Relaxed surfaces of LiAs2GaGe2Si5 (P31m)

Miller indices refer to the conventional cell with roughly a = 6.7 Å, c = 17.9 Å. A slab's termination, or an adsorbate's site, needn't be the most stable one. Unless it was free, the lattice is the bulk crystal's, which may come from another functional.

A (0001) slab (12 As, 6 Ga, 12 Ge, 6 Li and 30 Si atoms), relaxed in r2SCAN+rVV10 with the first 36 atoms held:
66
Lattice="6.6826 0 0 0 11.5746 0 0 0 32.1897" pbc="T T F"
Ge 0 0 12.142
Ge 3.341 1.929 12.082
Ge 0 3.858 12.082
Ge 3.341 5.787 12.142
Ge 0 7.716 12.082
Ge 3.341 9.646 12.082
Si 2.246 0 12.919
Si 5.56 1.945 12.919
Si 2.218 3.842 12.919
Si 5.587 5.787 12.919
Si 2.218 7.732 12.919
Si 5.56 9.63 12.919
Si 2.221 0 15.269
Si 5.572 1.924 15.269
Si 2.231 3.864 15.269
Si 5.563 5.787 15.269
Si 2.231 7.711 15.269
Si 5.572 9.651 15.269
Si 4.448 0 16.047
Si 1.117 1.935 16.047
Si 4.459 3.852 16.047
Si 1.106 5.787 16.047
Si 4.459 7.723 16.047
Si 1.117 9.639 16.047
Si 4.465 0 18.404
Si 1.109 1.92 18.404
Si 4.45 3.867 18.404
Si 1.124 5.787 18.404
Si 4.45 7.708 18.404
Si 1.109 9.654 18.404
Si 0 0 19.188
Si 3.341 1.929 19.168
Si 0 3.858 19.168
Si 3.341 5.787 19.188
Si 0 7.716 19.168
Si 3.341 9.646 19.168
Li 2.228 7.65 7.32
Li 5.557 2.014 7.408
Li 2.247 11.56 7.44
As 1.118 1.926 8.641
As 4.408 3.932 8.593
As 1.143 5.754 8.587
As 4.453 7.687 8.58
As 1.089 9.651 8.643
As 4.502 11.57 8.649
Ga 6.628 3.895 9.636
Ga 6.674 7.653 9.63
Ge 0.024 0.01 9.672
Ga 3.392 1.978 9.658
Ge 3.322 5.821 9.666
Ga 3.351 9.597 9.652
Ge 3.34 1.914 21.522
Ge 6.632 3.859 21.592
Ga 3.352 5.858 21.564
Ge 0.052 7.644 21.558
Ge 3.386 9.657 21.588
Ga 6.642 11.524 21.587
As 2.199 3.866 22.581
As 5.608 9.515 22.645
As 2.261 0.04 22.694
As 5.498 1.931 22.701
As 5.588 5.779 22.701
As 2.233 7.78 22.684
Li 4.589 11.289 23.908
Li 1.138 5.861 23.957
Li 3.192 2.209 24.143

A (10-10) slab (12 As, 6 Ga, 12 Ge, 6 Li and 30 Si atoms), relaxed in r2SCAN+rVV10:
66
Lattice="6.6826 0 0 0 18.1297 0 0 0 23.7532" pbc="T T F"
Ge 6.422 5.164 6.539
Si 4.628 8.819 6.778
Si 0.099 11.909 6.862
As 2.227 15.286 6.859
As 4.386 1.511 6.978
Li 2.455 17.835 7.29
Ga 6.371 2.829 7.405
Si 1.834 5.879 7.459
Si 2.547 8.064 7.539
Ge 0.276 14.214 7.523
Si 4.756 11.007 7.597
Si 5.688 5.79 8.831
Li 5.563 18.11 8.764
As 1.151 1.504 8.881
Ge 3.377 2.495 8.908
Si 5.501 8.148 8.912
Ga 3.268 14.462 8.925
Ge 3.4 4.962 9.008
Si 1.071 11.325 8.952
Si 3.283 12.077 9.015
As 5.506 15.518 8.971
Si 1.04 8.969 9.051
Ge 0.016 4.94 10.832
As 4.422 1.482 10.889
Ga 0.004 2.491 10.889
Si 2.217 8.134 10.948
Si 4.444 8.917 10.883
Si 4.427 11.282 10.924
Si 6.649 12.066 10.898
Ge 6.603 14.487 10.933
As 2.147 15.494 10.897
Li 2.183 18.079 10.93
Si 2.251 5.783 10.973
Si 5.593 5.783 12.781
Si 5.558 8.134 12.805
Si 1.086 11.282 12.829
Ge 3.262 14.487 12.82
Li 5.525 18.079 12.823
As 1.081 1.482 12.864
Ga 3.346 2.491 12.864
Ge 3.358 4.94 12.921
Si 1.102 8.917 12.871
Si 3.307 12.066 12.855
As 5.489 15.494 12.857
Ge 0.058 4.962 14.745
Si 4.382 8.969 14.702
Si 6.625 12.077 14.739
Ge 0.035 2.495 14.845
Si 2.16 8.148 14.841
Si 4.412 11.325 14.801
Ga 6.61 14.462 14.828
As 2.165 15.518 14.783
As 4.493 1.504 14.872
Si 2.347 5.79 14.922
Li 2.222 18.11 14.989
Si 5.888 8.064 16.214
Si 1.415 11.007 16.156
Ge 3.617 14.214 16.23
Ga 3.03 2.829 16.348
Si 5.175 5.879 16.294
Li 5.796 17.835 16.464
As 1.045 1.511 16.775
Si 3.44 11.909 16.891
As 5.569 15.286 16.895
Si 1.287 8.819 16.975
Ge 3.081 5.164 17.214

A (0001) slab (6 As, 3 Ga, 6 Ge, 3 Li and 15 Si atoms), relaxed in r2SCAN+rVV10 with the first 15 atoms held:
33
Lattice="6.6826 0 0 -3.3413 5.7873 0 0 0 29.632" pbc="T T F"
Ge 0 0 12.142
Ge 3.341 1.929 12.082
Ge 0 3.858 12.082
Si 2.246 0 12.919
Si -1.123 1.945 12.919
Si 2.218 3.842 12.919
Si 2.221 0 15.269
Si -1.111 1.924 15.269
Si 2.231 3.864 15.269
Si 4.448 0 16.047
Si 1.117 1.935 16.047
Si -2.224 3.852 16.047
Si 4.465 0 18.404
Si 1.109 1.92 18.404
Si -2.233 3.867 18.404
Li 2.224 0 7.241
Li -1.112 1.926 7.241
Li 2.229 3.861 7.241
As 4.473 0 8.525
As 1.105 1.913 8.525
As -2.237 3.874 8.525
Ge 0 0 9.654
Ga 3.341 1.929 9.651
Ga 0 3.858 9.651
Si 0 0 19.183
Si 3.341 1.929 19.154
Si 0 3.858 19.154
Ga 0 0 21.614
Ge 3.341 1.929 21.563
Ge 0 3.858 21.563
As 2.266 0 22.602
As -1.133 1.963 22.602
As 2.208 3.825 22.602

A (2-1-17) slab (30 As, 15 Ga, 30 Ge, 15 Li and 75 Si atoms), relaxed in r2SCAN+rVV10 with the first 90 atoms held:
165
Lattice="11.5746 0 0 5.7873 29.5929 0 0 0 28.4409" pbc="T T F"
Si 9.654 11.308 11.25
Si 13.495 11.308 11.25
Si 5.787 11.296 11.259
Si 3.852 7.216 11.439
Si 7.723 7.216 11.439
Si 11.575 7.225 11.432
Si 1.924 5.86 11.506
Si 5.787 5.868 11.501
Si 9.651 5.86 11.506
Ge 1.929 0.389 11.715
Ge 9.646 0.389 11.715
Si 3.842 1.789 11.688
Si 7.732 1.789 11.688
Si 11.575 1.767 11.705
As 7.679 24.342 11.676
As 11.575 24.291 11.715
As 15.47 24.342 11.676
Ge 5.787 0.426 11.762
Ga 9.646 25.855 11.844
Ga 13.504 25.855 11.844
Ge 5.787 25.871 11.865
Ge 3.858 14.125 13.074
Ge 7.716 14.125 13.074
Ga 11.575 14.124 13.072
Si 5.787 10.024 13.237
Si 9.646 10.012 13.221
Si 13.504 10.012 13.221
As 5.787 15.615 13.223
As 9.622 15.648 13.198
As 13.528 15.648 13.198
Li 7.703 19.838 13.185
Li 15.446 19.838 13.185
Li 11.575 19.857 13.171
Si 3.867 8.667 13.297
Si 7.708 8.667 13.297
Si 11.575 8.655 13.306
Si 11.575 3.227 13.548
Si 1.935 4.576 13.486
Si 5.787 4.584 13.479
Si 9.639 4.576 13.486
Si 3.864 3.219 13.553
Si 7.711 3.219 13.553
As 9.683 21.701 13.723
As 13.467 21.701 13.723
Si 7.732 28.741 13.735
Si 15.417 28.741 13.735
As 5.787 21.651 13.762
Ge 9.646 27.341 13.762
Ge 13.504 27.341 13.762
Ge 5.787 27.378 13.809
Si 11.575 28.719 13.752
Ga 7.716 23.214 13.891
Ge 11.575 23.23 13.912
Ga 15.433 23.214 13.891
Ga 5.787 11.483 15.119
Ge 9.646 11.484 15.121
Ge 13.504 11.484 15.121
As 3.834 13.007 15.245
As 7.74 13.007 15.245
Li 5.787 17.216 15.218
Li 9.659 17.197 15.232
Li 13.49 17.197 15.232
Si 1.92 6.026 15.344
Si 9.654 6.026 15.344
Si 3.858 7.371 15.268
Si 7.716 7.371 15.268
Si 11.575 7.383 15.284
As 11.575 12.974 15.27
Si 5.787 6.015 15.353
Si 3.852 1.935 15.533
Si 7.723 1.935 15.533
Si 11.575 1.943 15.526
Si 1.924 0.579 15.6
Si 5.787 0.586 15.595
Si 9.651 0.579 15.6
As 11.575 19.01 15.809
As 3.895 19.06 15.77
As 7.679 19.06 15.77
Ge 7.716 24.7 15.809
Ge 15.433 24.7 15.809
Si 5.787 26.079 15.799
Si 9.63 26.1 15.782
Si 13.52 26.1 15.782
Ga 9.646 20.573 15.938
Ga 13.504 20.573 15.938
Ge 11.575 24.737 15.856
Ge 5.787 20.589 15.959
Ge 3.858 8.843 17.168
Ge 7.716 8.843 17.168
Ga 11.575 8.842 17.166
Li 9.553 28.129 7.211
Li 13.594 28.128 7.211
Ge 11.575 1.959 7.315
Li 5.785 28.144 7.262
Ge 1.89 5.591 7.447
Ge 5.788 5.587 7.379
Ge 9.686 5.59 7.447
As 5.786 0.082 7.543
As 1.872 0.179 7.459
As 9.699 0.18 7.451
Ga 3.806 1.443 8.095
Ga 7.768 1.443 8.092
Si 3.848 6.734 8.179
Si 7.728 6.733 8.178
Si 11.576 6.829 8.238
Si 9.687 10.099 9.197
Si 13.464 10.101 9.195
Li 7.704 25.389 9.366
Li 11.576 25.361 9.413
Li 15.443 25.391 9.367
Si 3.691 8.627 9.5
Si 7.884 8.626 9.499
Si 11.576 8.734 9.544
Ge 11.575 2.959 9.633
Si 1.858 4.468 9.609
Si 5.787 4.532 9.58
Si 9.715 4.467 9.61
As 5.786 27.012 9.594
As 9.659 27.023 9.583
As 13.491 27.025 9.584
Ge 3.847 3.176 9.741
Ge 7.727 3.175 9.741
Ga 7.708 28.636 9.703
Ga 15.441 28.644 9.699
Si 5.788 9.534 9.796
Ge 11.574 28.547 9.775
Si 3.846 12.515 11.425
Si 7.729 12.516 11.425
Li 9.635 22.72 11.417
Li 13.512 22.72 11.416
Si 11.575 12.463 11.54
Li 5.789 22.64 11.472
Si 9.673 27.856 17.23
Si 13.528 27.891 17.204
Si 3.883 3.443 17.347
Si 9.641 4.749 17.316
Si 1.931 4.755 17.319
Si 5.812 4.78 17.333
As 5.788 10.339 17.32
As 9.622 10.376 17.318
As 13.527 10.376 17.317
Si 7.711 3.4 17.401
Si 11.583 3.396 17.382
Si 7.615 28.817 17.588
Si 5.739 27.442 17.685
Si 15.52 28.944 17.657
Si 11.59 29.036 17.707
Si 1.91 1.055 18.993
Ge 1.93 6.338 19.134
Ge 9.642 6.329 19.135
Ga 5.784 6.375 19.119
Si 7.718 1.909 19.273
Si 4.003 2.01 19.259
Si 11.429 2.012 19.339
As 3.825 7.844 19.4
As 7.75 7.84 19.398
As 11.57 7.793 19.42
Si 9.614 0.56 19.68
Si 5.814 0.577 19.771
Ge 7.703 3.801 20.691
Ge 3.873 3.867 20.726
Ga 11.574 3.912 20.745
As 5.806 5.087 21.408
As 1.983 5.187 21.38
As 9.568 5.17 21.364

A (10-12) slab (18 As, 9 Ga, 18 Ge, 9 Li and 45 Si atoms), relaxed in r2SCAN+rVV10 with the first 35 atoms held:
99
Lattice="6.6826 0 0 0 21.5095 0 0 0 28.1118" pbc="T T F"
As 5.555 14.086 11.326
As 4.434 18.608 11.908
Ge 3.341 1.105 12.221
Si 2.231 4.776 12.283
Si 1.109 8.463 12.332
Ga 0 12.165 12.416
Ga 0 19.48 12.509
Si 5.587 1.76 12.639
Si 4.459 5.437 12.691
Si 3.341 9.103 12.75
Li 5.577 16.222 12.734
As 2.255 13.035 12.972
As 1.092 17.53 13.596
Ge 0 0.016 13.815
Si 5.563 3.741 13.904
Si 4.45 7.416 13.972
Ge 3.341 11.129 14.043
Ga 3.341 18.442 14.135
Si 2.218 0.713 14.279
Si 1.106 4.396 14.322
Li 2.212 15.191 14.348
Si 0 8.065 14.376
As 5.555 11.984 14.618
As 4.498 16.511 15.191
Ge 3.341 20.487 15.441
Si 2.231 2.705 15.526
Si 1.124 6.383 15.591
Ge 0 10.091 15.669
Ge 0 17.427 15.776
Si 5.56 21.202 15.878
Si 4.459 3.354 15.954
Si 3.341 7.044 16.013
Li 5.577 14.16 15.963
As 2.214 10.972 16.204
As 1.092 15.493 16.786
As 0.916 0.369 6.869
Ge 6.386 4.823 7.169
Si 4.249 12.073 7.447
Si 1.255 8.589 7.616
As 5.766 16.047 7.754
Li 2.018 19.692 7.767
Ga 2.915 0.946 7.935
Si 6.196 7.162 7.94
Ga 4.006 14.453 7.948
Si 1.826 4.847 8.159
Si 6.307 12.163 8.384
As 4.417 20.637 8.7
Ge 3.341 3.168 8.876
Si 2.268 6.949 8.987
Ga 0.004 0.077 9.1
Si 1.061 10.45 9.084
Ge 0.114 14.372 9.124
Si 5.592 3.924 9.316
Li 5.283 18.037 9.342
Si 3.301 11.213 9.436
Si 4.479 7.534 9.467
As 2.353 15.13 9.682
As 1.111 19.656 10.32
Ge 6.64 2.116 10.505
Si 5.585 5.827 10.688
Si 4.451 9.544 10.685
Ge 3.335 13.193 10.822
Ge 3.322 20.54 10.882
Si 2.198 2.801 10.98
Li 2.24 17.325 11.026
Si 1.149 6.463 11.066
Si 6.67 10.151 11.152
Si 5.587 1.664 17.154
Si 4.399 5.354 17.222
Ge 6.639 19.5 17.153
Ga 3.377 9.06 17.281
Ga 3.332 16.318 17.37
Si 6.661 5.951 17.55
Si 2.251 20.151 17.51
Si 1.133 2.268 17.606
Li 2.341 13.132 17.689
As 5.64 9.855 17.912
As 4.518 14.401 18.487
Li 5.972 12.286 18.74
Ge 3.275 18.345 18.729
Si 2.329 0.6 18.823
Si 1.101 4.294 18.811
Ge 0.106 7.91 18.908
Ga 0.033 15.442 19.087
Si 4.529 1.406 19.244
Si 3.306 4.916 19.278
Si 5.492 19.001 19.279
As 2.319 8.778 19.509
As 1.184 13.413 20.029
Si 5.869 21.151 20.003
Si 6.025 4.659 20.304
Si 1.512 18.776 20.254
Li 1.836 11.076 20.422
Ge 3.015 14.93 20.402
Si 4.264 3.273 20.705
Ge 3.32 6.859 20.686
Ge 6.444 17.298 20.742
Si 1.326 21.093 20.709
As 5.809 6.95 20.988

A (0001) slab (18 As, 9 Ga, 18 Ge, 9 Li and 45 Si atoms), relaxed in r2SCAN+rVV10 with the first 54 atoms held:
99
Lattice="11.5746 0 0 5.7873 10.0239 0 0 0 32.1897" pbc="T T F"
Ge 0 0 12.142
Ge 3.858 0 12.082
Ge 7.716 0 12.082
Ge 1.929 3.341 12.082
Ge 5.787 3.341 12.142
Ge 9.646 3.341 12.082
Ge 3.858 6.683 12.082
Ge 7.716 6.683 12.082
Ge 11.575 6.683 12.142
Si 1.945 1.123 12.919
Si 5.787 1.095 12.919
Si 9.63 1.123 12.919
Si 11.575 4.437 12.919
Si 3.842 4.464 12.919
Si 7.732 4.464 12.919
Si 5.787 7.778 12.919
Si 9.63 7.806 12.919
Si 13.52 7.806 12.919
Si 1.924 1.111 15.269
Si 5.787 1.12 15.269
Si 9.651 1.111 15.269
Si 3.864 4.452 15.269
Si 7.711 4.452 15.269
Si 11.575 4.461 15.269
Si 5.787 7.803 15.269
Si 9.651 7.793 15.269
Si 13.498 7.793 15.269
Si 3.852 2.224 16.047
Si 7.723 2.224 16.047
Si 11.575 2.235 16.047
Si 5.787 5.576 16.047
Si 9.639 5.565 16.047
Si 13.51 5.565 16.047
Si 7.723 8.906 16.047
Si 11.575 8.918 16.047
Si 15.426 8.906 16.047
Si 3.867 2.233 18.404
Si 7.708 2.233 18.404
Si 11.575 2.218 18.404
Si 5.787 5.559 18.404
Si 9.654 5.574 18.404
Si 13.495 5.574 18.404
Si 7.708 8.915 18.404
Si 11.575 8.9 18.404
Si 15.442 8.915 18.404
Si 0 0 19.188
Si 3.858 0 19.168
Si 7.716 0 19.168
Si 1.929 3.341 19.168
Si 5.787 3.341 19.188
Si 9.646 3.341 19.168
Si 3.858 6.683 19.168
Si 7.716 6.683 19.168
Si 11.575 6.683 19.188
Li 1.905 1.15 7.437
Li 5.828 1.069 7.416
Li 7.776 4.442 7.416
Li 3.8 4.488 7.445
Li 5.744 7.799 7.437
Li 9.655 7.791 7.429
As 11.548 2.205 8.541
As 13.461 5.593 8.547
As 15.439 8.944 8.541
As 3.887 2.243 8.646
As 7.718 2.227 8.591
As 5.788 5.537 8.646
As 9.704 5.57 8.592
As 7.675 8.934 8.647
As 11.603 8.859 8.592
Ga 9.684 3.321 9.65
Ga 13.541 10.001 9.65
Ge 11.494 0.047 9.675
Ge 5.834 3.315 9.686
Ga 13.408 3.388 9.661
Ga 7.774 6.657 9.678
Ge 11.614 6.66 9.655
Ga 15.344 6.742 9.661
Ga 9.697 9.987 9.678
Ge 13.48 3.344 21.514
Ge 15.419 6.702 21.514
Ga 5.825 3.319 21.574
Ge 9.654 3.334 21.573
Ge 7.742 6.706 21.597
Ga 11.537 6.704 21.598
Ga 5.79 10.022 21.599
Ge 9.638 9.99 21.597
Ge 13.515 10.02 21.573
As 1.958 1.148 22.634
As 5.788 1.059 22.635
As 11.583 4.426 22.635
As 3.828 4.472 22.602
As 7.764 4.482 22.635
As 5.772 7.754 22.634
As 13.533 7.804 22.635
As 9.618 1.13 22.652
As 9.61 7.817 22.726
Li 7.681 2.248 23.961
Li 13.424 3.275 24.136
Li 15.451 6.785 24.136
